Relaxed point defects in NaNbTe2 (P63/mmc)

Each is one defect in a periodic cell, named by the atoms that it adds and removes. Nearby atoms may have rearranged, and its site needn't be the most stable one. Unless it was free, the lattice is the bulk crystal's, which may come from another functional.

One Nb vacancy (Na14Nb13Te28, charge +1), relaxed in r2SCAN+rVV10:
55
Lattice="7.6016 6.5831 0 -1.9004 9.8747 0 0 0 16.0234" pbc="T T T"
Na 5.699 16.451 0.076
Te -0.001 2.273 2.223
Te 1.895 5.483 2.158
Te 0.044 8.753 2.242
Te 1.834 12.007 2.249
Te 5.684 12.171 2.236
Te 5.643 5.451 2.253
Te 3.903 8.75 2.265
Nb 1.887 3.388 4.005
Nb 3.703 6.501 4.005
Nb 0.093 6.561 4.003
Nb 1.96 9.787 4.005
Nb 5.77 10.005 4.005
Nb 3.687 13.153 4.004
Te 3.904 8.751 5.744
Te -0.001 2.274 5.787
Te 5.64 5.452 5.758
Te 0.038 8.755 5.761
Te 1.834 12.009 5.76
Te 5.684 12.172 5.772
Te 1.894 5.485 5.851
Na 5.699 16.453 7.932
Na -0.001 6.646 8.044
Na 3.855 6.556 8.047
Na 1.902 9.803 8.014
Na 5.743 9.912 8.033
Na 3.743 13.195 8.027
Na 1.861 3.268 8.055
Te 5.719 7.684 10.249
Te 0.001 10.952 10.245
Te 3.799 10.969 10.248
Te 5.692 14.27 10.246
Te -0.002 4.4 10.263
Te 3.792 4.377 10.265
Te 1.913 7.672 10.263
Nb 1.888 3.263 12.015
Nb -0.013 6.592 12.015
Nb 3.822 6.576 12.015
Nb -1.899 9.87 12.015
Nb 1.9 9.868 12.015
Nb 5.697 9.872 12.014
Nb 3.803 13.157 12.014
Te -0.002 4.4 13.767
Te 3.793 4.376 13.766
Te 1.914 7.67 13.767
Te 5.719 7.685 13.783
Te 0.001 10.952 13.786
Te 3.8 10.97 13.779
Te 5.692 14.271 13.784
Na 1.859 3.268 15.974
Na 0.002 6.644 15.985
Na 3.857 6.554 15.987
Na 1.908 9.8 16.012
Na 5.741 9.911 15.997
Na 3.749 13.198 16.004

One Nb vacancy (Na14Nb13Te28, charge -1), loosely relaxed in r2SCAN+rVV10:
55
Lattice="7.6016 6.5831 0 -1.9004 9.8747 0 0 0 16.0234" pbc="T T T"
Na 1.865 3.276 0.01
Na 3.867 6.546 0.003
Na 1.893 9.823 0.031
Na 5.762 9.908 0.009
Na -1.895 9.871 0.117
Na 3.724 13.194 0.053
Te -0.005 2.265 2.244
Te 1.911 5.523 2.164
Te 0.048 8.742 2.246
Te 3.893 8.753 2.211
Te 5.686 12.139 2.224
Te 5.681 5.46 2.284
Te 1.799 12.001 2.293
Nb 1.813 3.447 4.004
Nb 0.066 6.514 4.004
Nb 3.741 6.566 4.005
Nb 1.997 9.723 4.003
Nb 5.674 9.982 4.002
Nb 3.729 13.126 4.005
Te 5.678 5.458 5.73
Te 1.797 12 5.715
Te -0.007 2.263 5.758
Te 1.909 5.522 5.844
Te 0.047 8.744 5.759
Te 3.893 8.755 5.796
Te 5.686 12.137 5.784
Na -1.895 9.872 7.893
Na 1.863 3.274 7.996
Na 3.864 6.546 8.004
Na 0.007 6.642 8.01
Na 1.891 9.822 7.975
Na 5.762 9.907 7.997
Na 3.725 13.193 7.96
Te 5.719 7.682 10.241
Te -0.003 10.955 10.239
Te 3.802 10.973 10.237
Te 5.692 14.267 10.238
Te 0.001 4.401 10.257
Te 3.796 4.378 10.255
Te 1.919 7.681 10.253
Nb 1.893 3.269 12.015
Nb -0.004 6.597 12.016
Nb 3.819 6.578 12.015
Nb -1.899 9.865 12.016
Nb 1.903 9.877 12.016
Nb 5.695 9.872 12.015
Nb 3.8 13.157 12.015
Te 0.001 4.401 13.773
Te 3.797 4.377 13.776
Te 1.919 7.68 13.778
Te 5.719 7.682 13.789
Te -0.003 10.955 13.792
Te 3.802 10.973 13.794
Te 5.691 14.266 13.792
Na 0.007 6.64 16.02

One Nb vacancy (Na14Nb13Te28, charge -3, atomic moments summing to 1.6 μB), relaxed in r2SCAN+rVV10:
55
Lattice="7.6016 6.5831 0 -1.9004 9.8747 0 0 0 16.0234" pbc="T T T"
Na 3.859 6.553 0.048
Na -0.005 6.659 0.031
Na 1.849 3.253 0.054
Na 1.917 9.793 0.114
Na 5.777 9.914 0.095
Na 3.726 13.201 0.112
Na 7.597 6.583 0.187
Te 1.88 5.502 2.093
Te 5.704 12.158 2.23
Te 0.013 2.223 2.255
Te 5.662 5.483 2.274
Te 3.904 8.729 2.251
Te 0.019 8.766 2.259
Te 1.833 12.002 2.275
Nb 1.9 3.492 4.004
Nb 0.13 6.527 4.003
Nb 3.634 6.472 4.004
Nb 1.995 9.762 4.004
Nb 5.728 10.009 4.004
Nb 3.721 13.133 4.004
Te 5.663 5.483 5.734
Te 0.02 8.766 5.749
Te 1.833 12.001 5.732
Te 0.012 2.221 5.751
Te 3.904 8.729 5.757
Te 5.705 12.158 5.778
Te 1.878 5.503 5.914
Na 7.598 6.582 7.823
Na 1.917 9.793 7.893
Na 5.778 9.913 7.912
Na 3.726 13.2 7.896
Na 1.848 3.253 7.951
Na 3.859 6.553 7.959
Na -0.006 6.661 7.978
Te 3.79 4.375 10.248
Te 5.714 7.685 10.238
Te -0.002 10.954 10.232
Te 3.8 10.973 10.231
Te 5.682 14.27 10.239
Te -0.006 4.398 10.254
Te 1.914 7.687 10.252
Nb 1.888 3.269 12.016
Nb -0.009 6.597 12.016
Nb 3.813 6.575 12.015
Nb 1.902 9.881 12.015
Nb 5.693 9.875 12.015
Nb 3.791 13.156 12.016
Nb 5.701 16.455 12.015
Te -0.006 4.398 13.777
Te 3.79 4.376 13.783
Te 1.915 7.687 13.778
Te 5.713 7.685 13.793
Te -0.002 10.954 13.798
Te 3.8 10.972 13.801
Te 5.683 14.27 13.793

One Nb vacancy (Na14Nb13Te28, charge -2, atomic moments summing to 0.8 μB), relaxed in r2SCAN+rVV10:
55
Lattice="7.6016 6.5831 0 -1.9004 9.8747 0 0 0 16.0234" pbc="T T T"
Na 1.844 3.254 0.031
Na 3.862 6.551 0.026
Na -0.003 6.655 0.013
Na 1.91 9.79 0.079
Na 5.778 9.916 0.064
Na 3.719 13.204 0.079
Na 7.6 6.584 0.163
Te 1.891 5.502 2.104
Te 3.908 8.744 2.25
Te 5.686 12.167 2.232
Te 0.005 2.232 2.263
Te 5.666 5.472 2.278
Te 0.027 8.755 2.257
Te 1.825 11.998 2.266
Nb 1.886 3.472 4.003
Nb 0.126 6.504 4.004
Nb 3.658 6.495 4.003
Nb 1.987 9.765 4.004
Nb 5.736 10.012 4.004
Nb 3.698 13.128 4.004
Te 0.007 2.233 5.745
Te 5.663 5.471 5.73
Te 1.825 11.998 5.741
Te 3.908 8.743 5.758
Te 0.027 8.756 5.751
Te 5.685 12.168 5.776
Te 1.893 5.5 5.904
Na 7.599 6.584 7.843
Na 1.91 9.79 7.929
Na 5.777 9.916 7.94
Na 3.719 13.203 7.931
Na 1.846 3.254 7.98
Na 3.862 6.551 7.985
Na -0.002 6.656 7.992
Te 5.716 7.688 10.239
Te 0.002 10.953 10.235
Te 3.803 10.973 10.231
Te 5.687 14.268 10.238
Te -0.003 4.403 10.252
Te 3.79 4.376 10.253
Te 1.917 7.682 10.253
Nb 1.886 3.269 12.014
Nb -0.006 6.598 12.015
Nb 3.817 6.577 12.015
Nb -1.9 9.871 12.015
Nb 1.906 9.877 12.015
Nb 5.696 9.878 12.015
Nb 3.794 13.157 12.016
Te -0.002 4.403 13.777
Te 3.788 4.376 13.779
Te 1.917 7.682 13.778
Te 5.715 7.688 13.791
Te 0.002 10.955 13.795
Te 3.803 10.972 13.801
Te 5.687 14.269 13.791

One Nb vacancy (Na14Nb13Te28, charge -4, atomic moments summing to 0.8 μB), relaxed in r2SCAN+rVV10:
55
Lattice="7.6016 6.5831 0 -1.9004 9.8747 0 0 0 16.0234" pbc="T T T"
Na 0.005 6.656 0.037
Na 1.838 3.257 0.064
Na 3.866 6.555 0.066
Na 1.908 9.79 0.115
Na 5.788 9.92 0.097
Na 3.716 13.205 0.115
Na 5.699 16.451 0.214
Te 1.897 5.503 2.114
Te 3.908 8.767 2.233
Te 5.696 12.162 2.216
Te 0.003 2.229 2.272
Te 5.658 5.464 2.297
Te 0.033 8.744 2.265
Te 1.822 12.001 2.256
Nb 1.902 3.476 4.004
Nb 0.121 6.462 4.004
Nb 3.638 6.564 4.005
Nb 2.028 9.788 4.004
Nb 5.698 10.03 4.004
Nb 3.718 13.07 4.004
Te 0.002 2.225 5.731
Te 5.656 5.462 5.714
Te 0.033 8.744 5.743
Te 3.909 8.767 5.776
Te 1.822 12.001 5.751
Te 5.696 12.161 5.793
Te 1.897 5.502 5.895
Na 5.699 16.45 7.795
Na 1.838 3.254 7.941
Na 3.865 6.553 7.942
Na 1.908 9.79 7.891
Na 5.791 9.917 7.909
Na 3.716 13.205 7.894
Na 0.005 6.657 7.971
Te 3.784 4.376 10.25
Te 5.72 7.687 10.218
Te -0.001 10.947 10.226
Te 3.799 10.972 10.214
Te 5.677 14.277 10.233
Te -0.013 4.399 10.255
Te 1.922 7.679 10.254
Nb 1.878 3.254 12.016
Nb -0.022 6.603 12.016
Nb 3.847 6.588 12.016
Nb 7.598 6.592 12.016
Nb 1.915 9.882 12.015
Nb 5.681 9.868 12.015
Nb 3.794 13.149 12.015
Te -0.014 4.399 13.776
Te 3.785 4.376 13.782
Te 1.921 7.679 13.777
Te 5.72 7.689 13.813
Te -0.001 10.947 13.805
Te 3.798 10.972 13.814
Te 5.676 14.276 13.799

One Te vacancy (Na14Nb14Te27, charge -2), relaxed in r2SCAN+rVV10:
55
Lattice="7.6016 6.5831 0 -1.9004 9.8747 0 0 0 16.0234" pbc="T T T"
Na -0.012 6.615 0.026
Na 3.783 6.57 0.008
Na 1.911 9.877 0.032
Na -0.017 0.127 0.094
Na 1.779 3.249 0.111
Na 5.793 9.809 0.092
Na 3.796 13.147 0.059
Te 1.875 5.483 2.207
Te 5.724 5.526 2.188
Te -0.056 8.83 2.219
Te 3.853 8.775 2.211
Te 5.747 12 2.217
Te 1.788 12.092 2.227
Nb 5.899 9.738 3.938
Nb 1.788 3.335 4.031
Nb 0.024 6.593 3.987
Nb 3.833 6.58 3.971
Nb 7.55 6.712 3.988
Nb 1.859 9.888 3.97
Nb 3.794 13.174 3.953
Te 5.739 5.474 5.736
Te -0.033 8.793 5.748
Te 3.851 8.815 5.692
Te 5.71 12.009 5.702
Te 1.878 12.099 5.721
Te 0.036 2.185 5.831
Te 1.929 5.509 5.771
Na 1.916 3.303 8
Na -0.025 6.589 7.969
Na 3.836 6.605 7.979
Na 1.912 9.871 7.96
Na 5.709 9.871 7.993
Na 3.827 13.147 7.965
Na 5.696 16.447 8.014
Te 0.003 4.388 10.236
Te 0.003 10.968 10.248
Te 3.81 4.38 10.262
Te 1.891 7.679 10.27
Te 5.696 7.681 10.261
Te 3.812 10.965 10.259
Te 5.691 14.251 10.255
Nb 0 0.001 12.03
Nb 1.88 3.284 12.03
Nb -0.026 6.563 12.038
Nb 3.801 6.564 12.037
Nb 1.904 9.886 12.033
Nb 5.732 9.881 12.034
Nb 3.81 13.151 12.045
Te 0 4.379 13.828
Te 3.787 4.369 13.81
Te 1.893 7.681 13.79
Te 5.708 7.683 13.808
Te -0.006 10.973 13.81
Te 3.822 10.959 13.823
Te 5.691 14.276 13.821

One Te vacancy (Na14Nb14Te27, charge -1, atomic moments summing to 0.8 μB), relaxed in r2SCAN+rVV10:
55
Lattice="7.6016 6.5831 0 -1.9004 9.8747 0 0 0 16.0234" pbc="T T T"
Na -0.014 6.633 0.027
Na 3.781 6.563 0.015
Na 1.935 9.865 0.045
Na -0.015 0.095 0.109
Na 1.8 3.275 0.114
Na 5.776 9.835 0.079
Na 3.797 13.153 0.058
Te 1.864 5.504 2.202
Te 5.708 5.514 2.196
Te -0.036 8.844 2.23
Te 3.889 8.762 2.205
Te 5.745 12.011 2.213
Te 1.807 12.08 2.219
Nb 1.805 3.346 4.008
Nb 0.002 6.601 3.978
Nb 3.816 6.582 3.977
Nb 7.537 6.631 4.025
Nb 5.847 9.797 3.979
Nb 1.922 9.876 3.962
Nb 3.797 13.166 3.961
Te 3.846 8.793 5.726
Te 5.705 12.03 5.718
Te 1.879 12.082 5.718
Te 0.036 2.178 5.792
Te 1.909 5.512 5.761
Te 5.695 5.454 5.759
Te 0.005 8.792 5.752
Na 1.913 3.301 7.987
Na -0.009 6.594 7.967
Na 3.808 6.594 7.977
Na 1.915 9.878 7.955
Na 5.713 9.87 7.987
Na 3.805 13.141 7.966
Na 5.703 16.443 7.989
Te 0.001 4.39 10.257
Te 3.803 4.387 10.261
Te 1.901 7.684 10.267
Te 5.702 7.675 10.259
Te 0.006 10.964 10.254
Te 3.801 10.97 10.264
Te 5.698 14.257 10.26
Nb 1.896 3.279 12.028
Nb -0.007 6.577 12.035
Nb 3.803 6.574 12.036
Nb -1.899 9.871 12.03
Nb 1.898 9.877 12.037
Nb 5.702 9.868 12.029
Nb 3.798 13.163 12.035
Te 0.003 4.381 13.805
Te 3.791 4.376 13.805
Te 1.9 7.684 13.796
Te 5.709 7.682 13.805
Te -0.004 10.973 13.813
Te 3.81 10.971 13.805
Te 5.694 14.271 13.805

One interstitial Nb atom (Na14Nb15Te28, charge +1), relaxed in r2SCAN+rVV10:
57
Lattice="7.6016 6.5831 0 -1.9004 9.8747 0 0 0 16.0234" pbc="T T T"
Te 5.572 5.395 2.093
Te 1.924 5.69 2.098
Te 3.992 8.724 2.098
Te 5.746 12.092 2.232
Te 0.033 2.246 2.262
Te -0.03 8.779 2.26
Te 1.959 12.058 2.267
Nb 1.97 3.764 4.003
Nb 7.185 6.437 4.005
Nb 0.062 6.578 4.004
Nb 3.848 6.604 4.002
Nb 2.293 9.637 4.004
Nb 5.702 9.896 4.005
Nb 0.023 10.988 4.003
Nb 3.853 13.212 4.004
Te 0.035 2.247 5.749
Te 1.958 12.059 5.741
Te -0.032 8.779 5.751
Te 5.746 12.093 5.774
Te 5.571 5.396 5.913
Te 1.926 5.69 5.909
Te 3.991 8.721 5.91
Na 0 0.014 8.037
Na 1.937 3.32 8.033
Na 1.914 9.862 8.027
Na -0.02 6.638 8.099
Na 5.779 9.917 8.1
Na 3.82 13.117 8.096
Na 3.825 6.596 8.175
Te 0.024 10.981 10.242
Te 0.032 4.408 10.258
Te 3.821 4.382 10.262
Te 1.915 7.702 10.264
Te 5.739 7.695 10.262
Te 3.826 10.969 10.254
Te 5.712 14.278 10.259
Nb 1.917 3.287 12.017
Nb 0.013 6.598 12.017
Nb 3.822 6.587 12.016
Nb -1.868 9.885 12.016
Nb 1.914 9.89 12.016
Nb 5.73 9.885 12.016
Nb 3.819 13.16 12.017
Te 0.031 4.407 13.776
Te 3.82 4.383 13.772
Te 1.915 7.703 13.77
Te 5.738 7.695 13.77
Te 0.024 10.98 13.791
Te 3.824 10.967 13.777
Te 5.711 14.278 13.774
Na -0.024 6.63 15.931
Na 3.825 6.596 15.857
Na 5.778 9.914 15.932
Na 3.821 13.113 15.939
Na 0 0.012 15.994
Na 1.94 3.314 16.001
Na 1.915 9.859 16.006

One interstitial Nb atom (Na14Nb15Te28, charge +3), loosely relaxed in r2SCAN+rVV10:
57
Lattice="7.6016 6.5831 0 -1.9004 9.8747 0 0 0 16.0234" pbc="T T T"
Te -0.103 2.918 1.786
Te 0.193 8.61 2.09
Te 1.996 5.545 2.22
Te 3.871 8.761 2.208
Te 1.931 12.083 2.172
Te 5.598 12.207 2.243
Te 5.883 5.634 2.354
Nb 0.631 0.778 3.042
Nb 1.962 3.306 3.932
Nb 1.956 9.847 3.945
Nb 5.71 9.961 3.918
Nb -0.018 6.518 4.008
Nb 3.838 6.599 4.049
Nb 3.755 13.191 4.071
Nb 5.576 15.576 4.716
Te 0.027 1.987 5.552
Te 3.868 8.812 5.739
Te 1.847 5.434 5.756
Te 1.858 12.006 5.76
Te 5.686 12.051 5.799
Te 0.326 8.627 5.951
Te 5.269 5.326 6.118
Na 1.885 3.248 7.991
Na 5.739 9.826 8.012
Na 5.7 16.413 8.035
Na -0.022 6.508 8.103
Na 3.62 6.69 8.133
Na 1.97 9.907 8.122
Na 3.789 13.04 8.126
Te -0.011 4.358 10.237
Te 3.774 4.391 10.218
Te 5.688 7.681 10.225
Te -0.017 10.981 10.232
Te 5.694 14.271 10.226
Te 1.857 7.692 10.256
Te 3.806 10.958 10.252
Nb 1.894 3.287 11.993
Nb -0.025 6.567 11.99
Nb 3.784 6.585 11.972
Nb 7.579 6.581 11.984
Nb 1.875 9.877 11.989
Nb 5.687 9.859 11.994
Nb 3.792 13.19 11.964
Te -0.015 4.38 13.728
Te 3.816 4.419 13.719
Te 1.882 7.682 13.732
Te 5.674 7.674 13.734
Te -0.016 10.97 13.74
Te 3.762 11.017 13.706
Te 5.691 14.261 13.74
Na 2.054 3.328 15.828
Na 5.485 9.943 15.773
Na 0.007 6.479 15.914
Na 3.811 6.615 15.945
Na 7.592 6.627 15.889
Na 1.929 9.887 15.905
Na 3.806 13.255 15.947

One interstitial Nb atom (Na14Nb15Te28, charge -1), relaxed in r2SCAN+rVV10:
57
Lattice="7.6016 6.5831 0 -1.9004 9.8747 0 0 0 16.0234" pbc="T T T"
Na 1.912 3.295 0.037
Na 7.552 6.604 0.063
Te 3.908 8.729 1.952
Te 5.525 5.372 2.115
Te 1.933 5.678 2.067
Te -0.053 8.764 2.249
Te 1.926 12.019 2.229
Te -0.015 2.247 2.29
Te 5.763 12.056 2.257
Nb 2.097 3.767 3.994
Nb 7.164 6.423 3.994
Nb 0.166 6.592 3.992
Nb 3.805 6.732 3.991
Nb 2.311 9.569 3.99
Nb 5.463 9.771 3.99
Nb 0.012 10.981 3.994
Nb 3.789 13.149 3.992
Te -0.019 2.245 5.697
Te -0.058 8.764 5.736
Te 5.762 12.054 5.724
Te 1.927 12.019 5.756
Te 5.521 5.374 5.869
Te 1.932 5.68 5.92
Te 3.907 8.727 6.028
Na 1.909 3.295 7.943
Na 7.552 6.603 7.93
Na -0.052 6.626 8.017
Na 1.859 9.858 7.999
Na 5.779 9.933 8.038
Na 3.83 13.075 7.992
Na 3.812 6.566 8.148
Te 0.015 4.398 10.239
Te 3.801 4.363 10.241
Te 5.716 7.688 10.248
Te -0.011 10.971 10.225
Te 3.801 10.966 10.238
Te 5.685 14.269 10.231
Te 1.887 7.69 10.25
Nb 1.898 3.276 12.004
Nb -0.017 6.591 12.004
Nb 3.799 6.57 12.003
Nb -1.896 9.869 12.003
Nb 1.886 9.884 12.004
Nb 5.71 9.88 12.004
Nb 3.801 13.155 12.004
Te 0.016 4.398 13.768
Te 3.801 4.365 13.767
Te 1.888 7.688 13.757
Te 5.715 7.685 13.761
Te -0.013 10.971 13.782
Te 3.802 10.965 13.766
Te 5.687 14.27 13.778
Na 3.814 6.563 15.863
Na -0.047 6.623 15.992
Na 1.858 9.86 16.002
Na 5.782 9.933 15.966
Na 3.829 13.075 16.016

One interstitial Nb atom (Na14Nb15Te28, charge -3), relaxed in r2SCAN+rVV10:
57
Lattice="7.6016 6.5831 0 -1.9004 9.8747 0 0 0 16.0234" pbc="T T T"
Na -1.888 9.844 0.128
Te 1.929 5.568 1.957
Te 0.158 8.666 2.109
Te -0.048 2.299 2.175
Te 5.569 5.383 2.163
Te 4.002 8.68 2.167
Te 1.866 11.981 2.22
Te 5.66 12.117 2.176
Nb -0.206 10.864 3.849
Nb 0.133 6.403 3.913
Nb 1.927 3.73 3.977
Nb 3.675 6.493 3.992
Nb 2.199 9.606 3.967
Nb 5.713 9.984 4.018
Nb 3.716 13.148 3.995
Nb 6.82 6.8 4.154
Te -0.11 8.679 5.586
Te 1.807 11.965 5.664
Te 0.034 2.384 5.765
Te 5.681 12.144 5.778
Te 3.951 8.699 5.865
Te 5.422 5.291 5.957
Te 1.851 5.619 5.963
Na 7.546 6.593 7.818
Na 1.854 9.784 7.874
Na 1.933 3.304 7.991
Na -0.085 6.64 8.006
Na 5.713 9.945 7.987
Na 3.73 13.02 8.018
Na 3.772 6.584 8.111
Te 3.777 4.343 10.244
Te -0.027 4.387 10.202
Te 1.872 7.663 10.231
Te 5.721 7.667 10.187
Te -0.03 10.937 10.197
Te 3.768 10.923 10.219
Te 5.666 14.271 10.17
Nb 1.834 3.245 11.986
Nb -0.072 6.576 11.977
Nb 3.835 6.572 11.978
Nb 1.855 9.847 11.991
Nb 5.712 9.85 11.978
Nb 3.836 13.148 11.97
Nb 5.681 16.432 11.986
Te 3.792 4.347 13.729
Te 1.883 7.644 13.731
Te 3.787 10.944 13.746
Te -0.023 4.383 13.766
Te 5.714 7.671 13.772
Te -0.032 10.933 13.775
Te 5.664 14.264 13.789
Na -0.052 6.601 15.944
Na 3.845 6.575 15.901
Na 1.917 3.253 15.981
Na 1.978 9.788 16.004
Na 5.712 9.917 15.976
Na 3.759 13.12 15.985

One interstitial Nb atom (Na14Nb15Te28, charge -2, atomic moments summing to 0.8 μB), loosely relaxed in r2SCAN+rVV10:
57
Lattice="7.6016 6.5831 0 -1.9004 9.8747 0 0 0 16.0234" pbc="T T T"
Na 1.96 9.796 0.002
Na -1.891 9.849 0.12
Te 1.918 5.591 1.978
Te 5.548 5.365 2.132
Te 0.118 8.678 2.143
Te 3.995 8.674 2.141
Te -0.028 2.293 2.183
Te 1.87 11.994 2.222
Te 5.681 12.123 2.181
Nb 0.116 6.428 3.945
Nb -0.181 10.892 3.878
Nb 1.928 3.739 3.977
Nb 3.683 6.503 3.995
Nb 2.207 9.601 3.951
Nb 5.708 9.967 3.986
Nb 3.727 13.148 3.986
Nb 6.817 6.753 4.121
Te -0.105 8.705 5.607
Te 1.819 11.969 5.662
Te 0.032 2.359 5.752
Te 5.668 12.122 5.773
Te 3.951 8.699 5.851
Te 5.424 5.289 5.959
Te 1.853 5.63 5.958
Na 7.546 6.585 7.836
Na 1.856 9.786 7.87
Na 1.936 3.299 7.977
Na -0.097 6.642 8.007
Na 5.724 9.929 7.987
Na 3.737 13.023 8.021
Na 3.772 6.595 8.106
Te 3.779 4.348 10.234
Te -0.012 4.382 10.207
Te 1.864 7.669 10.225
Te 5.716 7.666 10.21
Te -0.024 10.939 10.191
Te 3.78 10.92 10.219
Te 5.662 14.258 10.205
Nb 1.861 3.246 11.986
Nb -0.048 6.569 11.986
Nb 3.801 6.565 11.976
Nb 1.858 9.859 11.984
Nb 5.711 9.854 11.985
Nb 3.797 13.125 11.983
Nb 5.701 16.44 11.985
Te 3.786 4.354 13.731
Te 1.882 7.662 13.732
Te 3.782 10.929 13.75
Te -0.015 4.378 13.759
Te 5.711 7.661 13.757
Te -0.025 10.941 13.779
Te 5.661 14.257 13.767
Na -0.053 6.61 15.945
Na 3.828 6.577 15.894
Na 1.921 3.267 15.992
Na 5.721 9.916 15.974
Na 3.76 13.099 15.978

One interstitial Te atom (Na14Nb14Te29, charge +2), loosely relaxed in r2SCAN+rVV10:
57
Lattice="7.6016 6.5831 0 -1.9004 9.8747 0 0 0 16.0234" pbc="T T T"
Na 3.47 6.741 0.049
Na 3.772 12.829 0.025
Te -1.147 10.249 0.747
Te 3.88 8.839 2.334
Te 1.91 12.068 2.305
Te 5.689 12.122 2.324
Te 5.628 5.445 2.375
Te 1.944 5.456 2.351
Te -0.047 2.582 2.46
Te 0.383 8.532 2.486
Nb -1.738 9.959 3.842
Nb 2.014 3.312 4.141
Nb 3.788 6.64 4.104
Nb 2.033 9.964 4.141
Nb 3.794 13.127 4.118
Nb 0.007 6.448 4.165
Nb 5.626 10.011 4.182
Te 5.812 5.562 5.714
Te 0.025 2.177 5.792
Te 0.026 8.806 5.783
Te 1.964 5.484 5.916
Te 3.824 8.778 5.925
Te 1.936 12.097 5.948
Te 5.684 12.136 5.969
Na 1.899 3.272 8.082
Na 0.038 6.634 8.078
Na 3.871 6.578 8.08
Na -1.88 9.885 8.065
Na 1.896 9.882 8.091
Na 5.734 9.87 8.081
Na 3.812 13.256 8.086
Te 0.035 4.388 10.2
Te 3.82 4.401 10.236
Te 1.931 7.691 10.222
Te 5.706 7.695 10.241
Te 0 10.983 10.233
Te 3.813 11.005 10.21
Te 5.714 14.265 10.225
Nb 1.922 3.316 11.986
Nb 0.036 6.556 11.956
Nb 3.797 6.571 11.995
Nb 1.915 9.889 11.966
Nb 5.728 9.929 11.961
Nb 3.797 13.166 11.986
Nb 5.702 16.448 11.991
Te 1.889 7.7 13.734
Te 5.674 7.784 13.692
Te 0.004 10.972 13.69
Te 3.814 10.965 13.738
Te 5.768 14.196 13.692
Te 0.03 4.401 13.763
Te 3.825 4.393 13.811
Na 6.115 5.735 15.521
Na 1.915 3.257 15.99
Na -0.068 6.635 15.994
Na 5.781 9.814 15.972
Na 1.884 9.903 15.961

One interstitial Te atom (Na14Nb14Te29, charge -2), loosely relaxed in r2SCAN+rVV10:
57
Lattice="7.6016 6.5831 0 -1.9004 9.8747 0 0 0 16.0234" pbc="T T T"
Na 3.879 6.51 0.041
Na 0.082 6.623 0.01
Na 5.522 9.933 0.067
Na 1.778 3.25 0.247
Te 2.463 12.145 1.289
Te 1.894 5.647 2.18
Te 7.221 8.554 2.204
Te 3.544 8.777 2.218
Te -0.018 8.956 2.207
Te 5.637 5.364 2.327
Te 5.887 11.985 2.357
Te 2.734 2.52 3.783
Nb 0.43 4.04 3.971
Nb 3.774 6.668 4.034
Nb 0.123 6.893 4.034
Nb 5.349 9.66 4.043
Nb 3.667 12.85 3.97
Nb 5.644 16.282 4.072
Nb 1.844 9.838 4.238
Te 5.609 5.282 5.725
Te 5.869 11.974 5.654
Te -0.239 2.018 5.826
Te 1.916 5.555 5.818
Te 3.686 8.646 5.973
Te -0.079 8.831 5.99
Te 2.354 11.852 6.332
Na 1.893 3.198 7.79
Na 3.848 6.45 8.03
Na 0.071 6.54 8.02
Na 7.516 6.565 8.041
Na 5.629 9.91 7.98
Na 1.909 9.72 8.2
Na 4.063 13.228 8.156
Te 0.075 4.337 10.207
Te 3.874 4.354 10.233
Te 5.748 7.683 10.226
Te 0.076 10.993 10.233
Te 1.989 7.629 10.261
Te 3.898 10.965 10.271
Te 5.824 14.273 10.265
Nb 1.964 3.296 12.011
Nb 0.112 6.502 11.993
Nb 3.894 6.543 12
Nb -1.831 9.926 11.983
Nb 1.979 9.86 12.004
Nb 5.791 9.857 12.012
Nb 3.887 13.169 12.014
Te 5.874 14.31 13.686
Te 0.066 4.353 13.815
Te 3.874 4.383 13.787
Te 1.994 7.634 13.75
Te 5.759 7.673 13.784
Te 0.069 10.986 13.765
Te 3.89 10.968 13.762
Na 4.266 13.505 15.811
Na 1.855 9.725 15.879
Na 0.025 0.038 15.991

One interstitial Te atom (Na14Nb14Te29, charge -1, atomic moments summing to 0.7 μB), loosely relaxed in r2SCAN+rVV10:
57
Lattice="7.6016 6.5831 0 -1.9004 9.8747 0 0 0 16.0234" pbc="T T T"
Na 3.868 6.505 0.022
Na 5.554 9.907 0.041
Na 1.787 3.272 0.185
Te 2.444 12.143 1.321
Te -0.329 1.983 2.233
Te 1.897 5.635 2.199
Te 3.563 8.768 2.195
Te 0 8.954 2.211
Te 5.649 5.37 2.315
Te 5.887 11.974 2.345
Te 2.781 2.535 3.781
Nb 0.388 4.075 3.989
Nb 3.779 6.669 4.026
Nb 0.108 6.897 4.036
Nb 5.343 9.65 4.044
Nb 3.682 12.846 3.959
Nb 5.648 16.275 4.07
Nb 1.871 9.813 4.23
Te 5.606 5.28 5.721
Te 5.855 11.97 5.663
Te -0.213 2.023 5.816
Te 1.909 5.557 5.813
Te 3.687 8.637 5.975
Te -0.074 8.833 5.985
Te 2.306 11.848 6.304
Na 1.888 3.224 7.84
Na 3.845 6.446 8.046
Na 0.066 6.543 8.038
Na 5.647 9.887 7.996
Na 7.531 6.569 8.056
Na 1.905 9.72 8.212
Na 4.044 13.217 8.159
Te 0.065 4.341 10.219
Te 3.874 4.358 10.239
Te 5.75 7.679 10.23
Te 0.074 10.993 10.238
Te 1.988 7.632 10.263
Te 3.893 10.967 10.273
Te 5.817 14.277 10.268
Nb 1.964 3.296 12.011
Nb 0.107 6.516 11.995
Nb 3.891 6.547 12.002
Nb -1.829 9.925 11.989
Nb 1.974 9.859 12.009
Nb 5.778 9.851 12.015
Nb 3.882 13.17 12.018
Te 5.87 14.313 13.694
Te 0.058 4.36 13.804
Te 3.867 4.386 13.78
Te 1.994 7.634 13.752
Te 5.76 7.667 13.786
Te 0.067 10.991 13.768
Te 3.885 10.969 13.764
Na 4.225 13.492 15.783
Na 1.862 9.728 15.864
Na 0.031 0.041 15.984
Na 0.08 6.622 16.022
